Relaxed structures: P4/nmm SrHBr(001) on I-42d ZnSnSb2(100)

9 cells of SrHBr(001) on 2 of ZnSnSb2(100), with [010] along [010]; the film is strained by −0.2% and −0.5% in the plane and +0.6% along its normal. The learned potential PET-MAD placed the film on the substrate, for up to three pairs of terminations. DFT then relaxed up to 6 Å on each side of the interface, with the rest of the substrate held and the rest of the film rigid, and the same atoms of each slab alone.

The interface (54 Br, 54 H, 56 Sb, 28 Sn, 54 Sr and 28 Zn atoms), relaxed in r2SCAN+rVV10:
274
Lattice="12.5743 0 0 0 12.6159 0 0 0 60.48" pbc="T T F"
Sb 1.197 2.341 7.786
Sb 7.485 2.341 7.786
Sb 5.503 4.49 7.827
Sb 11.79 4.49 7.827
Sn 3.279 3.416 9.461
Sn 9.566 3.416 9.461
Sn 0.525 6.521 9.531
Sn 6.812 6.521 9.531
Zn 0.417 0.639 9.618
Zn 6.704 0.639 9.618
Zn 2.335 8.564 9.911
Zn 8.622 8.564 9.911
Sb 1.504 11.023 10.701
Sb 7.791 11.023 10.701
Sb 4.748 1.572 11.036
Sb 11.035 1.572 11.036
Sb 4.619 7.722 10.954
Sb 10.906 7.722 10.954
Sb 1.657 4.729 11.372
Sb 7.944 4.729 11.372
Sn 6.218 9.465 12.529
Sn 12.505 9.465 12.529
Zn 6.251 3.111 12.573
Zn 12.538 3.111 12.573
Sn 3.087 12.535 12.571
Sn 9.374 12.535 12.571
Zn 3.195 6.328 12.658
Zn 9.482 6.328 12.658
Sb 4.715 4.731 13.99
Sb 11.002 4.731 13.99
Sb 1.404 1.577 14.158
Sb 7.691 1.577 14.158
Sb 1.74 7.885 14.158
Sb 8.027 7.885 14.158
Sb 4.715 11.039 14.326
Sb 11.002 11.039 14.326
Zn 0 0 15.73
Zn 6.287 0 15.73
Sn 3.144 3.154 15.73
Sn 9.431 3.154 15.73
Sn 0 6.308 15.73
Sn 6.287 6.308 15.73
Zn 3.144 9.462 15.73
Zn 9.431 9.462 15.73
Sb 1.572 11.039 17.133
Sb 7.859 11.039 17.133
Sb 4.884 1.577 17.301
Sb 11.171 1.577 17.301
Sb 4.547 7.885 17.301
Sb 10.834 7.885 17.301
Sb 1.572 4.731 17.47
Sb 7.859 4.731 17.47
Sn 3.144 0 18.873
Sn 9.431 0 18.873
Zn 0 3.154 18.873
Zn 6.287 3.154 18.873
Zn 3.144 6.308 18.873
Zn 9.431 6.308 18.873
Sn 0 9.462 18.873
Sn 6.287 9.462 18.873
Sb 4.715 4.731 20.277
Sb 11.002 4.731 20.277
Sb 1.404 1.577 20.445
Sb 7.691 1.577 20.445
Sb 1.74 7.885 20.445
Sb 8.027 7.885 20.445
Sb 4.715 11.039 20.613
Sb 11.002 11.039 20.613
Zn 0 0 22.017
Zn 6.287 0 22.017
Sn 3.144 3.154 22.017
Sn 9.431 3.154 22.017
Sn 0 6.308 22.017
Sn 6.287 6.308 22.017
Zn 3.144 9.462 22.017
Zn 9.431 9.462 22.017
Sb 1.572 11.039 23.42
Sb 7.859 11.039 23.42
Sb 4.884 1.577 23.589
Sb 11.171 1.577 23.589
Sb 4.547 7.885 23.589
Sb 10.834 7.885 23.589
Sb 1.572 4.731 23.757
Sb 7.859 4.731 23.757
Zn 3.081 6.341 25.085
Zn 9.348 6.35 25.088
Zn 0.022 3.124 25.17
Zn 6.325 3.11 25.184
Sn 0.076 9.469 25.201
Sn 6.357 9.469 25.207
Sn 3.214 12.516 25.17
Sn 9.487 12.53 25.177
Sb 10.891 4.733 26.366
Sb 4.649 4.76 26.375
Sb 1.546 1.57 26.675
Sb 7.824 1.558 26.728
Sb 1.671 7.739 26.79
Sb 7.95 7.743 26.808
Sb 11.068 11.002 27.045
Sb 4.772 10.991 27.06
Zn 3.926 8.559 27.885
Zn 10.21 8.585 27.858
Zn 5.843 0.609 28.095
Zn 12.187 0.59 28.066
Sn 2.994 3.427 28.239
Sn 5.776 6.539 28.239
Sn 12.028 6.565 28.164
Sn 9.305 3.393 28.3
Sb 0.743 4.548 29.826
Sb 5.046 2.308 29.908
Sb 11.458 2.299 29.89
Sb 7.054 4.477 29.91
Br 1.654 7.814 32.826
Br 5.82 7.819 32.834
Br 10.027 7.835 32.808
Br 1.649 12.022 32.808
Br 10 12.03 32.832
Br 5.854 12.021 32.857
Br 9.963 3.684 32.991
Br 1.712 3.576 33.077
Br 5.821 3.651 33.211
Sr 12.111 1.504 34.1
Sr 12.119 5.744 34.144
Sr 3.738 9.927 34.137
Sr 7.929 9.931 34.139
Sr 12.12 9.931 34.116
Sr 3.747 1.483 34.17
Sr 7.936 1.505 34.204
Sr 3.733 5.755 34.23
Sr 7.929 5.762 34.176
H 1.627 1.469 35.493
H 5.837 1.47 35.523
H 10.039 1.5 35.489
H 7.95 3.629 35.539
H 12.11 3.62 35.48
H 1.623 5.759 35.509
H 5.837 5.789 35.538
H 10.036 5.769 35.502
H 12.121 7.841 35.476
H 3.731 7.856 35.508
H 7.934 7.853 35.494
H 1.635 9.929 35.475
H 5.833 9.927 35.488
H 10.031 9.93 35.478
H 3.735 12.009 35.491
H 7.936 12.017 35.502
H 12.117 12.026 35.465
H 3.727 3.616 35.552
Sr 1.634 3.61 36.83
Sr 5.835 3.625 36.834
Sr 10.032 3.629 36.844
Sr 1.634 7.838 36.876
Sr 5.836 7.842 36.888
Sr 10.028 7.837 36.87
Sr 1.636 12.03 36.86
Sr 5.833 12.024 36.877
Sr 10.032 12.032 36.862
Br 3.737 1.522 38.017
Br 7.929 1.522 38.017
Br 12.12 1.522 38.017
Br 3.737 5.727 38.017
Br 7.929 5.727 38.017
Br 12.12 5.727 38.017
Br 3.737 9.933 38.017
Br 7.929 9.933 38.017
Br 12.12 9.933 38.017
Br 1.642 3.625 40.227
Br 5.833 3.625 40.227
Br 10.025 3.625 40.227
Br 1.642 7.83 40.227
Br 5.833 7.83 40.227
Br 10.025 7.83 40.227
Br 1.642 12.035 40.227
Br 5.833 12.035 40.227
Br 10.025 12.035 40.227
Sr 3.737 1.522 41.397
Sr 7.929 1.522 41.397
Sr 12.12 1.522 41.397
Sr 3.737 5.727 41.397
Sr 7.929 5.727 41.397
Sr 12.12 5.727 41.397
Sr 3.737 9.933 41.397
Sr 7.929 9.933 41.397
Sr 12.12 9.933 41.397
H 1.642 1.522 42.767
H 5.833 1.522 42.767
H 10.025 1.522 42.767
H 3.737 3.625 42.767
H 7.929 3.625 42.767
H 12.12 3.625 42.767
H 1.642 5.727 42.767
H 5.833 5.727 42.767
H 10.025 5.727 42.767
H 3.737 7.83 42.767
H 7.929 7.83 42.767
H 12.12 7.83 42.767
H 1.642 9.933 42.767
H 5.833 9.933 42.767
H 10.025 9.933 42.767
H 3.737 12.035 42.767
H 7.929 12.035 42.767
H 12.12 12.035 42.767
Sr 1.642 3.625 44.137
Sr 5.833 3.625 44.137
Sr 10.025 3.625 44.137
Sr 1.642 7.83 44.137
Sr 5.833 7.83 44.137
Sr 10.025 7.83 44.137
Sr 1.642 12.035 44.137
Sr 5.833 12.035 44.137
Sr 10.025 12.035 44.137
Br 3.737 1.522 45.306
Br 7.929 1.522 45.306
Br 12.12 1.522 45.306
Br 3.737 5.727 45.306
Br 7.929 5.727 45.306
Br 12.12 5.727 45.306
Br 3.737 9.933 45.306
Br 7.929 9.933 45.306
Br 12.12 9.933 45.306
Br 1.642 3.625 47.516
Br 5.833 3.625 47.516
Br 10.025 3.625 47.516
Br 1.642 7.83 47.516
Br 5.833 7.83 47.516
Br 10.025 7.83 47.516
Br 1.642 12.035 47.516
Br 5.833 12.035 47.516
Br 10.025 12.035 47.516
Sr 3.731 1.524 48.699
Sr 7.923 1.524 48.699
Sr 12.114 1.524 48.699
Sr 3.731 5.729 48.699
Sr 7.923 5.729 48.699
Sr 12.114 5.729 48.699
Sr 3.731 9.935 48.699
Sr 7.923 9.935 48.699
Sr 12.114 9.935 48.699
H 1.638 1.522 50.056
H 5.83 1.522 50.056
H 10.021 1.522 50.056
H 3.736 3.629 50.056
H 7.927 3.629 50.056
H 12.119 3.629 50.056
H 1.638 5.728 50.056
H 5.83 5.728 50.056
H 10.021 5.728 50.056
H 3.736 7.835 50.056
H 7.927 7.835 50.056
H 12.119 7.835 50.056
H 1.638 9.933 50.056
H 5.83 9.933 50.056
H 10.021 9.933 50.056
H 3.736 12.04 50.056
H 7.927 12.04 50.056
H 12.119 12.04 50.056
Sr 1.641 3.627 51.401
Sr 5.833 3.627 51.401
Sr 10.024 3.627 51.401
Sr 1.641 7.833 51.401
Sr 5.833 7.833 51.401
Sr 10.024 7.833 51.401
Sr 1.641 12.038 51.401
Sr 5.833 12.038 51.401
Sr 10.024 12.038 51.401
Br 3.736 1.526 52.685
Br 7.927 1.526 52.685
Br 12.119 1.526 52.685
Br 3.736 5.731 52.685
Br 7.927 5.731 52.685
Br 12.119 5.731 52.685
Br 3.736 9.936 52.685
Br 7.927 9.936 52.685
Br 12.119 9.936 52.685

The strained slab of P4/nmm SrHBr(001) alone (54 Br, 54 H and 54 Sr atoms), relaxed in r2SCAN+rVV10:
162
Lattice="12.5743 0 0 0 12.6159 0 0 0 33.6" pbc="T T F"
Br 1.636 3.625 6.886
Br 5.831 3.624 6.885
Br 10.024 3.622 6.886
Br 1.639 7.831 6.887
Br 5.831 7.832 6.886
Br 10.022 7.83 6.887
Br 1.639 12.033 6.888
Br 5.83 12.033 6.887
Br 10.023 12.034 6.888
Sr 3.735 1.523 8.167
Sr 7.928 1.522 8.168
Sr 12.119 1.523 8.169
Sr 3.736 5.73 8.167
Sr 7.929 5.729 8.166
Sr 12.119 5.73 8.168
Sr 3.736 9.934 8.171
Sr 7.927 9.934 8.171
Sr 12.119 9.934 8.17
H 1.638 1.524 9.513
H 5.829 1.524 9.512
H 10.021 1.523 9.514
H 3.735 3.624 9.512
H 7.928 3.624 9.512
H 12.119 3.624 9.514
H 1.639 5.728 9.513
H 5.829 5.727 9.511
H 10.02 5.727 9.513
H 3.737 7.828 9.515
H 7.927 7.827 9.514
H 12.118 7.828 9.514
H 1.638 9.932 9.515
H 5.829 9.934 9.516
H 10.021 9.933 9.515
H 3.736 12.036 9.515
H 7.927 12.036 9.514
H 12.119 12.036 9.515
Sr 1.639 3.625 10.865
Sr 5.831 3.625 10.86
Sr 10.023 3.624 10.866
Sr 1.64 7.829 10.867
Sr 5.831 7.829 10.868
Sr 10.022 7.829 10.867
Sr 1.64 12.037 10.867
Sr 5.83 12.036 10.867
Sr 10.023 12.037 10.868
Br 3.735 1.518 12.047
Br 7.926 1.518 12.047
Br 12.118 1.518 12.047
Br 3.735 5.723 12.047
Br 7.926 5.723 12.047
Br 12.118 5.723 12.047
Br 3.735 9.929 12.047
Br 7.926 9.929 12.047
Br 12.118 9.929 12.047
Br 1.639 3.621 14.257
Br 5.831 3.621 14.257
Br 10.022 3.621 14.257
Br 1.639 7.826 14.257
Br 5.831 7.826 14.257
Br 10.022 7.826 14.257
Br 1.639 12.032 14.257
Br 5.831 12.032 14.257
Br 10.022 12.032 14.257
Sr 3.735 1.518 15.426
Sr 7.926 1.518 15.426
Sr 12.118 1.518 15.426
Sr 3.735 5.723 15.426
Sr 7.926 5.723 15.426
Sr 12.118 5.723 15.426
Sr 3.735 9.929 15.426
Sr 7.926 9.929 15.426
Sr 12.118 9.929 15.426
H 1.639 1.518 16.796
H 5.831 1.518 16.796
H 10.022 1.518 16.796
H 3.735 3.621 16.796
H 7.926 3.621 16.796
H 12.118 3.621 16.796
H 1.639 5.723 16.796
H 5.831 5.723 16.796
H 10.022 5.723 16.796
H 3.735 7.826 16.796
H 7.926 7.826 16.796
H 12.118 7.826 16.796
H 1.639 9.929 16.796
H 5.831 9.929 16.796
H 10.022 9.929 16.796
H 3.735 12.032 16.796
H 7.926 12.032 16.796
H 12.118 12.032 16.796
Sr 1.639 3.621 18.166
Sr 5.831 3.621 18.166
Sr 10.022 3.621 18.166
Sr 1.639 7.826 18.166
Sr 5.831 7.826 18.166
Sr 10.022 7.826 18.166
Sr 1.639 12.032 18.166
Sr 5.831 12.032 18.166
Sr 10.022 12.032 18.166
Br 3.735 1.518 19.335
Br 7.926 1.518 19.335
Br 12.118 1.518 19.335
Br 3.735 5.723 19.335
Br 7.926 5.723 19.335
Br 12.118 5.723 19.335
Br 3.735 9.929 19.335
Br 7.926 9.929 19.335
Br 12.118 9.929 19.335
Br 1.639 3.621 21.545
Br 5.831 3.621 21.545
Br 10.022 3.621 21.545
Br 1.639 7.826 21.545
Br 5.831 7.826 21.545
Br 10.022 7.826 21.545
Br 1.639 12.032 21.545
Br 5.831 12.032 21.545
Br 10.022 12.032 21.545
Sr 3.729 1.52 22.728
Sr 7.92 1.52 22.728
Sr 12.111 1.52 22.728
Sr 3.729 5.726 22.728
Sr 7.92 5.726 22.728
Sr 12.111 5.726 22.728
Sr 3.729 9.931 22.728
Sr 7.92 9.931 22.728
Sr 12.111 9.931 22.728
H 1.636 1.519 24.085
H 5.827 1.519 24.085
H 10.018 1.519 24.085
H 3.733 3.626 24.085
H 7.925 3.626 24.085
H 12.116 3.626 24.085
H 1.636 5.724 24.085
H 5.827 5.724 24.085
H 10.018 5.724 24.085
H 3.733 7.831 24.085
H 7.925 7.831 24.085
H 12.116 7.831 24.085
H 1.636 9.929 24.085
H 5.827 9.929 24.085
H 10.018 9.929 24.085
H 3.733 12.036 24.085
H 7.925 12.036 24.085
H 12.116 12.036 24.085
Sr 1.639 3.624 25.43
Sr 5.83 3.624 25.43
Sr 10.022 3.624 25.43
Sr 1.639 7.829 25.43
Sr 5.83 7.829 25.43
Sr 10.022 7.829 25.43
Sr 1.639 12.034 25.43
Sr 5.83 12.034 25.43
Sr 10.022 12.034 25.43
Br 3.733 1.522 26.715
Br 7.925 1.522 26.715
Br 12.116 1.522 26.715
Br 3.733 5.727 26.715
Br 7.925 5.727 26.715
Br 12.116 5.727 26.715
Br 3.733 9.932 26.715
Br 7.925 9.932 26.715
Br 12.116 9.932 26.715
